Relaxed surfaces of MnGe2Co5 (P4/mmm)

Miller indices refer to the conventional cell with roughly a = 4.0 Å, c = 5.7 Å. A slab's termination, or an adsorbate's site, needn't be the most stable one. Unless it was free, the lattice is the bulk crystal's, which may come from another functional.

A (100) slab (15 Co, 6 Ge and 3 Mn atoms, net moment 32.3 μB), relaxed in r2SCAN with the first 8 atoms held:
24
Lattice="4.006 0 0 0 5.7236 0 0 0 24.295" pbc="T T F"
Mn 0 0 11.146
Co 2.003 1.465 11.146
Ge 0 2.862 11.146
Co 2.003 4.259 11.146
Ge 2.003 0 13.149
Co 0 1.465 13.149
Co 2.003 2.862 13.149
Co 0 4.259 13.149
Ge 0 2.862 6.975
Mn 0 0 7.066
Co 2.003 1.518 7.249
Co 2.003 4.206 7.249
Ge 2.003 0 9.129
Co 0 1.488 9.121
Co 0 4.236 9.121
Co 2.003 2.862 9.157
Co 2.003 1.457 15.127
Co 2.003 4.266 15.127
Mn 0 0 15.183
Ge 0 2.862 15.175
Co 2.003 2.862 17.082
Ge 2.003 0 17.184
Co 0 1.487 17.155
Co 0 4.236 17.155

A (112) slab (30 Co, 12 Ge and 6 Mn atoms, net moment 65 μB), relaxed in r2SCAN:
48
Lattice="5.6653 0 0 0 8.0533 0 0 0 24.3935" pbc="T T F"
Ge 2.833 0.082 7.027
Ge 2.833 4.042 7.123
Mn 0 4.088 7.118
Co 0 0.045 7.227
Co 1.401 2.002 7.174
Co 4.265 2.002 7.174
Co 1.462 6.153 7.259
Co 4.204 6.153 7.259
Co 1.44 0.036 9.161
Co 4.225 0.036 9.161
Ge 0 2.081 9.166
Mn 2.833 2.084 9.166
Co 1.422 4.13 9.196
Co 4.243 4.13 9.196
Ge 0 6.111 9.178
Co 2.833 6.115 9.167
Mn 0 0.087 11.186
Ge 2.833 0.101 11.205
Co 1.412 2.126 11.213
Co 4.253 2.126 11.213
Co 0 4.112 11.184
Ge 2.833 4.101 11.197
Co 1.419 6.099 11.167
Co 4.246 6.099 11.167
Co 1.413 0.127 13.227
Co 4.252 0.127 13.227
Ge 0 2.124 13.197
Co 2.833 2.113 13.21
Co 1.42 4.099 13.18
Co 4.245 4.099 13.18
Ge 0 6.124 13.189
Mn 2.833 6.138 13.208
Co 0 0.111 15.226
Ge 2.833 0.115 15.215
Co 1.41 2.096 15.198
Co 4.255 2.096 15.198
Mn 0 4.142 15.228
Ge 2.833 4.145 15.227
Co 1.393 6.189 15.233
Co 4.273 6.189 15.233
Co 1.371 0.072 17.134
Co 4.294 0.072 17.134
Co 1.432 4.224 17.219
Co 4.233 4.224 17.219
Co 2.833 6.18 17.167
Mn 2.833 2.137 17.276
Ge 0 2.183 17.271
Ge 0 6.144 17.366

A (001) slab (10 Co, 4 Ge and 2 Mn atoms, net moment 21.6 μB), relaxed in r2SCAN with the first 8 atoms held:
16
Lattice="4.006 0 0 0 4.006 0 0 0 24.2627" pbc="T T F"
Co 2.003 0 9.935
Co 0 2.003 9.935
Mn 0 0 11.399
Ge 2.003 2.003 11.399
Co 2.003 0 12.864
Co 0 2.003 12.864
Ge 0 0 14.261
Co 2.003 2.003 14.261
Co 2.003 0 7.223
Co 0 2.003 7.223
Co 2.003 2.003 8.388
Ge 0 0 8.564
Co 2.003 0 15.656
Co 0 2.003 15.656
Ge 2.003 2.003 17.087
Mn 0 0 17.188

A (113) slab (35 Co, 14 Ge and 7 Mn atoms, net moment 77.1 μB), relaxed in r2SCAN with the first 20 atoms held:
56
Lattice="5.6653 0 0 2.8327 10.2458 0 0 0 24.9334" pbc="T T F"
Ge 2.833 7.146 10.673
Co 5.665 7.146 10.673
Co 4.249 9.101 11.04
Co 7.082 9.101 11.04
Mn 2.833 0.848 11.464
Ge 5.665 0.848 11.464
Co 1.416 2.841 11.887
Co 4.249 2.841 11.887
Co 2.833 4.796 12.255
Ge 5.665 4.796 12.255
Co 4.249 6.751 12.623
Co 7.082 6.751 12.623
Mn 2.833 8.744 13.046
Ge 5.665 8.744 13.046
Co 1.416 0.491 13.47
Co 4.249 0.491 13.47
Ge 2.833 2.447 13.837
Co 5.665 2.447 13.837
Co 1.416 4.402 14.205
Co 4.249 4.402 14.205
Co 4.265 9.907 7.26
Co 7.065 9.907 7.26
Ge 5.665 1.613 7.388
Co 2.833 1.555 7.632
Co 1.431 3.492 7.889
Co 4.235 3.492 7.889
Mn 2.833 5.554 8.236
Ge 5.665 5.498 8.253
Co 4.306 7.574 8.736
Co 7.025 7.574 8.736
Co 2.833 9.443 9.005
Ge 5.665 9.547 9.141
Co 1.37 1.219 9.494
Co 4.295 1.219 9.494
Ge 2.833 3.202 9.873
Mn 5.665 3.211 9.871
Co 4.254 5.215 10.296
Co 7.077 5.215 10.296
Ge 2.833 6.382 14.641
Mn 5.665 6.395 14.635
Co 4.267 8.394 15.048
Co 7.064 8.394 15.048
Co 2.833 0.094 15.43
Ge 5.665 0.089 15.394
Co 1.411 2.051 15.774
Co 4.254 2.051 15.774
Ge 5.665 4.096 16.231
Mn 2.833 4.025 16.331
Co 4.239 6.092 16.602
Co 7.092 6.092 16.602
Co 2.833 7.983 16.944
Ge 5.665 7.957 17.127
Co 4.253 9.917 17.286
Co 7.078 9.917 17.286
Ge 2.833 1.599 17.74
Mn 5.665 1.751 17.778
